Relaxed structures from a DFT study of ZnEt2 adsorbed on bare β-Ga2O3(010)

They can include metastable forms and reference structures, such as a clean host or a free molecule. Learned potentials proposed many of the starting structures, and made any amorphous part.

A slab (C4Ga48H10O72Zn), relaxed in r2SCAN+rVV10 with the first 40 atoms held:
135
Lattice="11.595 0 0 -2.9132 11.8541 0 0 0 32" pbc="T T F"
O 1.456 0.069 5.014
O 7.253 0.069 5.014
O 1.499 3.641 5.036
O 7.296 3.641 5.036
O 4.134 3.983 5
O 9.931 3.983 5
O -1.263 7.878 5.001
O 4.535 7.878 5.001
O 1.372 8.219 5.035
O 7.17 8.219 5.035
O 1.415 11.791 5.014
O 7.213 11.791 5.014
Ga 1.415 1.8 5.404
Ga 7.213 1.8 5.404
Ga -0.049 4.481 5.366
Ga 5.748 4.481 5.366
Ga 2.92 7.38 5.366
Ga 8.718 7.38 5.366
Ga 1.456 10.06 5.404
Ga 7.253 10.06 5.404
Ga 4.34 0.983 6.488
Ga 10.137 0.983 6.488
Ga 3.006 4.064 6.47
Ga 8.803 4.064 6.47
Ga -0.135 7.796 6.471
Ga 5.663 7.796 6.471
Ga -1.469 10.877 6.488
Ga 4.329 10.877 6.488
O 0.099 5.854 6.574
O 5.896 5.854 6.574
O 2.772 6.006 6.574
O 8.57 6.006 6.574
O 0.068 2.008 6.723
O 5.866 2.008 6.723
O 2.818 2.07 6.684
O 8.616 2.07 6.684
O 0.053 9.79 6.684
O 5.85 9.79 6.684
O 2.803 9.852 6.723
O 8.6 9.852 6.723
O 9.98 4.07 8.049
O 4.469 7.781 8.049
O 7.287 0.007 8.082
O 10.091 0.025 8.119
O 1.561 3.869 8.134
O 7.352 3.885 8.118
O 4.199 4.077 8.053
O -1.312 7.794 8.054
O 1.315 7.976 8.118
O 7.109 7.992 8.135
O -1.417 11.838 8.109
O 1.379 11.852 8.086
Ga 7.121 1.91 8.243
Ga 0.006 4.908 8.185
Ga 5.81 4.94 8.201
Ga 2.856 6.921 8.199
Ga 8.662 6.952 8.187
Ga 1.55 9.949 8.241
Ga 1.32 1.888 8.251
Ga 7.349 9.975 8.263
Ga 3.019 3.999 9.533
Ga 8.787 4.026 9.53
Ga -0.119 7.834 9.533
Ga 5.648 7.864 9.527
Ga 4.313 0.995 9.601
O 5.893 9.793 9.644
Ga -1.421 10.848 9.65
Ga 4.363 10.859 9.592
Ga 10.091 1.01 9.673
O 0.126 1.849 9.746
O 5.926 1.859 9.733
O 2.775 2.058 9.654
O 8.546 2.058 9.664
O 0.062 5.926 9.686
O 2.859 5.906 9.715
O 8.617 5.938 9.69
O 5.823 5.959 9.716
O 0.125 9.798 9.675
O 2.748 9.994 9.726
O 8.549 10.008 9.761
O 10.041 3.964 11.03
O 4.239 3.907 11.09
O 7.275 3.893 11.071
O -1.353 7.894 11.058
O 1.414 7.962 11.074
O 4.448 7.956 11.093
O 4.241 0.064 11.233
O 1.45 3.822 11.154
O 7.26 8.053 11.191
O -1.31 11.82 11.242
O 4.432 11.783 11.223
O 9.99 0.032 11.256
Ga 1.206 1.867 11.34
Ga 7.085 1.894 11.322
Ga -0.034 4.961 11.284
Ga 5.762 4.957 11.308
Ga 2.931 6.898 11.309
Ga 8.72 6.882 11.299
Ga 1.609 9.955 11.319
Ga 7.496 10.007 11.39
Ga 8.702 4.13 12.339
Ga 0.004 7.69 12.345
Ga 4.323 1.49 12.389
Ga 2.871 4.127 12.386
Ga 5.82 7.732 12.389
Ga 4.359 10.361 12.378
O 8.533 2.325 12.672
O 0.166 9.492 12.722
Ga -1.215 10.624 12.669
Ga 9.883 1.131 12.762
O 0.032 1.776 12.81
O 5.932 1.981 12.786
O 2.762 2.291 12.8
O 8.681 5.85 12.784
O 2.888 5.854 12.785
O 0.021 5.972 12.783
O 5.802 6.003 12.782
O 5.914 9.564 12.809
O 2.75 9.874 12.786
O 8.631 10.187 12.878
Zn 0.227 0.178 13.928
H 0.2 11.641 14.217
H 6.074 11.346 14.486
C 9.705 0.298 14.659
C -0.802 11.576 14.664
H 2.022 0.725 15.111
H 8.249 1.82 15.158
H 7.547 11.564 15.24
H -0.615 9.498 15.29
C 9.16 1.394 15.581
H 9.873 2.213 15.702
C -0.814 10.476 15.73
H -1.778 10.41 16.239
H -0.049 10.653 16.488
H 8.928 1.003 16.573

A slab (C4Ga48H10O72Zn), relaxed in r2SCAN+rVV10 with the first 40 atoms held:
135
Lattice="11.595 0 0 -2.9132 11.8541 0 0 0 32" pbc="T T F"
O 1.456 0.069 5.014
O 7.253 0.069 5.014
O 1.499 3.641 5.036
O 7.296 3.641 5.036
O 4.134 3.983 5
O 9.931 3.983 5
O -1.263 7.878 5.001
O 4.535 7.878 5.001
O 1.372 8.219 5.035
O 7.17 8.219 5.035
O 1.415 11.791 5.014
O 7.213 11.791 5.014
Ga 1.415 1.8 5.404
Ga 7.213 1.8 5.404
Ga -0.049 4.481 5.366
Ga 5.748 4.481 5.366
Ga 2.92 7.38 5.366
Ga 8.718 7.38 5.366
Ga 1.456 10.06 5.404
Ga 7.253 10.06 5.404
Ga 4.34 0.983 6.488
Ga 10.137 0.983 6.488
Ga 3.006 4.064 6.47
Ga 8.803 4.064 6.47
Ga -0.135 7.796 6.471
Ga 5.663 7.796 6.471
Ga -1.469 10.877 6.488
Ga 4.329 10.877 6.488
O 0.099 5.854 6.574
O 5.896 5.854 6.574
O 2.772 6.006 6.574
O 8.57 6.006 6.574
O 0.068 2.008 6.723
O 5.866 2.008 6.723
O 2.818 2.07 6.684
O 8.616 2.07 6.684
O 0.053 9.79 6.684
O 5.85 9.79 6.684
O 2.803 9.852 6.723
O 8.6 9.852 6.723
O 4.482 7.78 8.041
O 4.297 0.014 8.106
O 10.093 0.003 8.085
O 1.522 3.864 8.14
O 7.354 3.888 8.12
O 4.159 4.069 8.052
O 9.976 4.096 8.07
O -1.324 7.798 8.079
O 1.296 7.981 8.129
O 7.103 7.984 8.117
O -1.404 11.834 8.099
O 4.379 11.85 8.112
Ga -0.003 4.949 8.212
Ga 5.785 4.903 8.184
Ga 2.863 6.949 8.186
Ga 8.648 6.935 8.2
Ga 1.536 9.965 8.183
Ga 1.317 1.889 8.257
Ga 7.125 1.9 8.252
Ga 7.352 9.952 8.253
Ga 2.962 4.006 9.536
Ga 5.652 7.824 9.538
Ga 4.31 1.027 9.638
Ga 10.089 1.014 9.597
O 8.56 2.076 9.636
Ga 8.773 4.032 9.551
Ga -0.142 7.851 9.562
O 2.825 9.926 9.601
Ga -1.462 10.851 9.627
O 5.912 1.897 9.725
O 2.748 2.026 9.671
O 2.729 5.914 9.671
O 5.837 5.92 9.679
O -0.026 5.955 9.749
O 8.659 5.964 9.742
O 0.135 9.796 9.676
O 5.903 9.816 9.668
Ga 4.394 10.898 9.683
O 0.16 1.762 9.771
O 8.515 9.995 9.757
O 4.213 3.992 11.024
O 4.327 7.849 10.987
O 1.46 3.818 11.092
O 7.25 3.878 11.12
O 10.014 3.89 11.084
O 7.079 7.981 11.076
Ga 1.745 9.94 11.075
O 9.931 0.096 11.217
O 1.329 8.015 11.185
O -1.42 8.09 11.206
O 1.329 11.836 11.208
Ga -0.043 4.89 11.31
Ga 5.739 4.99 11.303
Ga 2.841 6.827 11.291
Ga 8.622 6.972 11.332
Ga 7.181 10 11.334
O -1.343 11.617 11.324
O 4.312 11.833 11.282
Ga 1.292 1.781 11.381
Ga 6.965 1.905 11.372
Ga 2.89 4.066 12.347
Ga -1.635 10.073 12.333
Ga 10.075 1.481 12.413
Ga 8.654 4.159 12.384
Ga 5.626 7.774 12.351
Ga -0.043 7.649 12.476
O 5.669 9.586 12.614
Ga 4.256 1.174 12.673
O 2.771 2.232 12.672
O 2.637 9.92 12.736
O 0.112 1.91 12.805
O 5.797 2.004 12.785
O 8.539 2.332 12.793
O 2.786 5.799 12.776
O -0.053 5.92 12.794
O 8.652 5.891 12.778
O 5.732 6.045 12.773
O 8.308 9.841 12.797
Ga 4.314 10.835 12.894
O -0.178 9.359 13.238
Zn 1.222 10.638 13.738
H 8.272 0.44 14.689
H 2.507 0.565 14.69
C 4.498 11.621 14.677
C 3.566 0.349 14.834
H 6.553 0.412 14.882
H 4.08 1.309 14.94
H 5.572 9.935 15.532
H 3.832 9.804 15.71
C 4.666 10.514 15.721
H 0.387 10.451 16.169
C 0.895 11.42 16.152
H 1.956 11.255 16.346
H 4.736 10.917 16.735
H 3.41 0.142 16.991

A slab (C4Ga48H10O72Zn), relaxed in r2SCAN+rVV10 with the first 40 atoms held:
135
Lattice="11.595 0 0 -2.9132 11.8541 0 0 0 32" pbc="T T F"
O 1.456 0.069 5.014
O 7.253 0.069 5.014
O 1.499 3.641 5.036
O 7.296 3.641 5.036
O 4.134 3.983 5
O 9.931 3.983 5
O -1.263 7.878 5.001
O 4.535 7.878 5.001
O 1.372 8.219 5.035
O 7.17 8.219 5.035
O 1.415 11.791 5.014
O 7.213 11.791 5.014
Ga 1.415 1.8 5.404
Ga 7.213 1.8 5.404
Ga -0.049 4.481 5.366
Ga 5.748 4.481 5.366
Ga 2.92 7.38 5.366
Ga 8.718 7.38 5.366
Ga 1.456 10.06 5.404
Ga 7.253 10.06 5.404
Ga 4.34 0.983 6.488
Ga 10.137 0.983 6.488
Ga 3.006 4.064 6.47
Ga 8.803 4.064 6.47
Ga -0.135 7.796 6.471
Ga 5.663 7.796 6.471
Ga -1.469 10.877 6.488
Ga 4.329 10.877 6.488
O 0.099 5.854 6.574
O 5.896 5.854 6.574
O 2.772 6.006 6.574
O 8.57 6.006 6.574
O 0.068 2.008 6.723
O 5.866 2.008 6.723
O 2.818 2.07 6.684
O 8.616 2.07 6.684
O 0.053 9.79 6.684
O 5.85 9.79 6.684
O 2.803 9.852 6.723
O 8.6 9.852 6.723
O 1.488 0.006 8.089
O 4.292 0.017 8.096
O 7.285 0.01 8.085
O 10.094 0.001 8.079
O 1.553 3.884 8.133
O 4.18 4.08 8.062
O 9.955 4.088 8.11
O -1.312 7.785 8.053
O 4.474 7.772 8.056
O 1.306 7.976 8.123
O 7.096 7.965 8.108
O 7.352 3.889 8.159
Ga -0.012 4.918 8.206
Ga 5.805 4.92 8.201
Ga 2.854 6.93 8.194
Ga 8.662 6.937 8.174
Ga 7.33 9.945 8.227
Ga 1.537 9.959 8.239
Ga 1.323 1.915 8.251
Ga 7.13 1.927 8.259
Ga -0.122 7.833 9.541
Ga 5.654 7.819 9.537
Ga 4.333 1.035 9.604
Ga 10.108 1.036 9.572
Ga 3.004 4.026 9.553
O 5.881 9.788 9.633
Ga -1.461 10.828 9.584
Ga 4.333 10.832 9.58
O 0.131 1.889 9.742
O 2.768 2.071 9.679
O 8.572 2.078 9.653
Ga 8.793 4.036 9.669
O 0.014 5.923 9.73
O 2.803 5.923 9.709
O 5.828 5.912 9.735
O 8.613 5.952 9.697
O 0.107 9.809 9.656
O 8.54 9.925 9.695
O 2.718 9.978 9.725
O 5.946 1.895 9.76
O -1.381 7.984 11.041
O 10.05 0 11.12
O 4.261 3.954 11.096
O 4.362 7.91 11.053
O 1.344 8.004 11.118
O 7.083 8.018 11.082
O 4.209 0.079 11.21
O 1.469 3.863 11.159
O 9.994 3.989 11.233
Ga 8.663 7.014 11.205
O -1.381 11.769 11.198
O 4.402 11.766 11.18
Ga 1.291 1.864 11.341
O 7.36 3.882 11.271
Ga 5.825 4.927 11.334
Ga -0.05 4.964 11.349
Ga 2.838 6.891 11.309
Ga 1.54 9.999 11.309
Ga 7.329 9.974 11.259
Ga 7.135 1.857 11.369
Ga 10.17 1.282 12.423
Ga 4.35 1.434 12.436
Ga 2.897 4.127 12.396
Ga -0.067 7.758 12.392
Ga 5.659 7.798 12.372
Ga -1.54 10.407 12.409
Ga 4.249 10.477 12.446
O 8.589 2.005 12.61
Ga 8.763 4.057 12.718
O 8.632 6.037 12.702
O 8.446 9.856 12.748
O 0.172 1.817 12.82
O 5.954 1.933 12.822
O 2.805 2.287 12.758
O 2.9 5.861 12.796
O -0.01 6.039 12.81
O 5.85 6.053 12.813
O 0.011 9.585 12.774
O 5.787 9.607 12.764
O 2.649 9.921 12.797
Zn 7.499 6.525 14.101
C 8.778 4.003 14.703
H 8.821 2.953 14.997
H 7.775 4.328 15.032
H -0.734 4.439 15.146
H 9.865 5.866 15.099
H 7.739 9.452 15.192
C 9.869 4.815 15.4
H 5.836 7.791 15.491
C 6.882 7.503 15.647
C 7.726 8.727 16.007
H 8.763 8.452 16.213
H 9.759 4.778 16.487
H 6.865 6.781 16.471
H 7.341 9.228 16.901

A slab (C4Ga48H10O72Zn), relaxed in r2SCAN+rVV10 with the first 40 atoms held:
135
Lattice="11.595 0 0 -2.9132 11.8541 0 0 0 32" pbc="T T F"
O 1.456 0.069 5.014
O 7.253 0.069 5.014
O 1.499 3.641 5.036
O 7.296 3.641 5.036
O 4.134 3.983 5
O 9.931 3.983 5
O -1.263 7.878 5.001
O 4.535 7.878 5.001
O 1.372 8.219 5.035
O 7.17 8.219 5.035
O 1.415 11.791 5.014
O 7.213 11.791 5.014
Ga 1.415 1.8 5.404
Ga 7.213 1.8 5.404
Ga -0.049 4.481 5.366
Ga 5.748 4.481 5.366
Ga 2.92 7.38 5.366
Ga 8.718 7.38 5.366
Ga 1.456 10.06 5.404
Ga 7.253 10.06 5.404
Ga 4.34 0.983 6.488
Ga 10.137 0.983 6.488
Ga 3.006 4.064 6.47
Ga 8.803 4.064 6.47
Ga -0.135 7.796 6.471
Ga 5.663 7.796 6.471
Ga -1.469 10.877 6.488
Ga 4.329 10.877 6.488
O 0.099 5.854 6.574
O 5.896 5.854 6.574
O 2.772 6.006 6.574
O 8.57 6.006 6.574
O 0.068 2.008 6.723
O 5.866 2.008 6.723
O 2.818 2.07 6.684
O 8.616 2.07 6.684
O 0.053 9.79 6.684
O 5.85 9.79 6.684
O 2.803 9.852 6.723
O 8.6 9.852 6.723
O 4.189 4.081 8.039
O 4.288 0.013 8.111
O 10.073 0.027 8.099
O 1.568 3.875 8.114
O 7.372 3.877 8.129
O 9.993 4.057 8.075
O -1.308 7.764 8.066
O 4.509 7.79 8.051
O 1.315 7.974 8.117
O 7.149 7.996 8.141
O 4.372 11.846 8.109
O -1.426 11.85 8.096
Ga 7.132 1.894 8.182
Ga 0.022 4.919 8.197
Ga 5.808 4.913 8.187
Ga 8.673 6.91 8.212
Ga 2.882 6.957 8.183
Ga 1.317 1.902 8.251
Ga 1.544 9.962 8.252
Ga 7.353 9.973 8.259
Ga 3.017 4.04 9.533
Ga -0.103 7.827 9.544
Ga 5.705 7.859 9.533
Ga 10.131 1.005 9.63
O 5.841 1.935 9.6
Ga 8.813 4.003 9.558
O 0.114 9.787 9.637
Ga -1.416 10.843 9.621
Ga 4.361 10.836 9.644
Ga 4.271 0.965 9.679
O 2.764 2.053 9.668
O 8.533 2.063 9.679
O 0.011 5.892 9.734
O 2.833 5.943 9.68
O 5.939 5.948 9.671
O 8.688 5.895 9.745
O 5.92 9.834 9.667
O 2.757 9.97 9.725
O 0.148 1.875 9.754
O 8.508 10.103 9.774
O 4.337 4.014 10.987
O 4.46 7.871 11.022
Ga 6.918 1.919 11.075
O 1.581 3.889 11.078
O -1.347 7.945 11.056
O 1.415 7.984 11.11
O 7.216 8.043 11.093
O 7.342 0.03 11.22
O 7.332 3.84 11.191
O 10.087 3.769 11.213
O -1.264 11.792 11.223
O 4.358 0.038 11.28
O 10.017 0.241 11.329
Ga 1.476 1.881 11.323
Ga 0.038 4.902 11.331
Ga 5.823 5.035 11.289
Ga 2.926 6.883 11.301
Ga 8.713 6.963 11.305
Ga 1.695 9.96 11.367
Ga 7.409 10.07 11.39
Ga 10.299 1.789 12.334
Ga 3.036 4.104 12.347
Ga 5.783 7.794 12.341
Ga -0.005 7.719 12.366
Ga 8.705 4.212 12.474
Ga -1.379 10.5 12.527
O 2.987 2.296 12.624
O 6.014 1.947 12.739
O 5.914 9.627 12.672
Ga 4.425 10.682 12.681
O 0.356 2.014 12.802
O 2.936 5.831 12.774
O 8.717 5.94 12.795
O 0.012 5.986 12.775
O 5.882 6.061 12.775
O 0.131 9.54 12.765
O 2.885 9.844 12.768
O 8.588 9.952 12.81
Ga 4.344 1.053 12.886
O 8.839 2.502 13.241
Zn 7.436 1.244 13.742
H 1.811 0.197 13.887
H 1.448 10.921 14.429
H 7.067 10.988 14.379
C 3.946 0.068 14.536
C 2.434 0.021 14.793
C 5.003 11.52 14.85
H 4.577 10.509 14.883
C 6.503 11.507 15.155
H 9.815 0.666 15.255
H -0.799 10.952 15.282
H 4.441 0.545 15.387
H 2.089 0.861 15.401
H 7.337 0.142 15.663
H 6.697 10.99 16.098

The free adsorbate (C4H10Zn), relaxed in r2SCAN+rVV10:
15
C4H10Zn
Zn -0.023 -0.087 -0.442
C -2.463 1.361 0.261
C -1.946 0.061 -0.367
H -2.121 2.241 -0.289
H -3.556 1.4 0.279
H -2.122 1.478 1.292
H -2.337 -0.043 -1.386
H -2.337 -0.801 0.185
C 2.502 -1.209 0.512
C 1.901 -0.233 -0.506
H 2.126 -2.225 0.373
H 3.593 -1.259 0.436
H 2.267 -0.921 1.539
H 2.327 0.766 -0.362
H 2.188 -0.529 -1.522
